Relaxed point defects in NiCr7N8 (P4/mmm)

Each is one defect in a periodic cell, named by the atoms that it adds and removes. Nearby atoms may have rearranged, and its site needn't be the most stable one. Unless it was free, the lattice is the bulk crystal's, which may come from another functional.

One N vacancy (Cr42N47Ni6, net moment 23 μB), relaxed in r2SCAN:
95
Lattice="5.9297 -5.7776 4.1224 -11.8594 0 -8.2448 5.9297 0 -8.2448" pbc="T T T"
Cr -4.419 -1.57 -14.433
N -2.987 -0.06 -14.432
N -1.449 -4.299 -12.351
Cr -2.965 -2.821 -12.36
N -4.48 -1.351 -12.397
N -1.488 -1.387 -12.37
Ni 0 -5.731 -12.308
Cr -1.505 -4.358 -10.3
Cr 1.505 -4.358 -10.312
N -2.949 -2.968 -10.307
N 0 -2.964 -10.306
N 2.949 -2.968 -10.305
Cr -7.401 -1.506 -10.319
Cr -4.462 -1.502 -10.323
Cr -1.472 -1.503 -10.309
Cr 1.472 -1.503 -10.303
N -8.895 -0.062 -10.306
N -2.96 -0.063 -10.31
N 2.96 -0.063 -10.302
N -5.911 -0.037 -10.281
N 0 -0.041 -10.306
Ni 0 -5.731 -8.304
Cr 2.959 -5.703 -8.255
N -1.402 -4.332 -8.265
N 1.449 -4.299 -8.261
Cr 2.965 -2.821 -8.252
N -7.413 -1.374 -8.254
N -4.424 -1.405 -8.254
Cr -2.957 -5.705 -8.247
N -4.431 -4.258 -8.245
N 4.429 -4.252 -8.247
Cr -5.929 -2.82 -8.25
Cr -2.976 -2.809 -8.246
Cr 0 -2.818 -8.242
N -1.484 -1.393 -8.245
N 1.488 -1.387 -8.242
N 4.48 -1.351 -8.215
Cr -4.451 -4.418 -6.19
Cr -1.479 -4.418 -6.177
Cr 1.467 -4.429 -6.174
Cr 4.449 -4.422 -6.186
Cr 7.411 -4.422 -6.181
N -2.965 -2.961 -6.184
N -5.934 -2.948 -6.186
N 0.005 -2.948 -6.181
N 2.975 -2.916 -6.19
N 5.93 -2.93 -6.184
N 8.885 -2.916 -6.177
Cr 4.419 -1.57 -6.178
Cr -7.401 -1.508 -6.189
Cr -4.456 -1.511 -6.183
Cr -1.474 -1.511 -6.184
Cr 1.471 -1.508 -6.178
N -2.965 -0.062 -6.184
N 2.987 -0.06 -6.18
N -5.924 -0.043 -6.167
N -0.006 -0.043 -6.2
N 4.51 -1.327 -4.155
Cr -2.973 -5.705 -4.12
Ni 0.002 -5.738 -4.133
Cr 2.972 -5.7 -4.123
Ni 5.931 -5.745 -4.12
Cr 8.9 -5.703 -4.113
N -4.528 -4.332 -4.103
N -1.498 -4.258 -4.122
N 7.43 -4.252 -4.12
N 1.504 -4.244 -4.122
N 4.432 -4.246 -4.123
Cr -5.93 -2.818 -4.125
Cr -2.954 -2.809 -4.121
Cr 0 -2.82 -4.118
Cr 2.956 -2.828 -4.119
Cr 5.928 -2.834 -4.122
N -4.446 -1.393 -4.122
N -1.506 -1.405 -4.113
N 1.483 -1.374 -4.113
Cr -1.475 -4.428 -2.062
Cr 1.478 -4.423 -2.059
Cr 4.451 -4.423 -2.063
Cr 7.405 -4.428 -2.061
N -0.005 -2.945 -2.059
N 2.965 -2.923 -2.061
N 5.935 -2.945 -2.063
N -0.019 -0.037 -2.086
Cr -1.468 -1.502 -2.044
Cr 1.472 -1.506 -2.048
Ni -0.001 -5.745 -0.003
Cr 2.958 -5.7 0.001
Ni 5.928 -5.738 0.01
N 1.498 -4.246 0.001
N 4.425 -4.244 0
Cr 0.002 -2.834 0
Cr 2.974 -2.828 -0.004
N 1.42 -1.327 0.032
Cr 4.462 -4.429 2.051
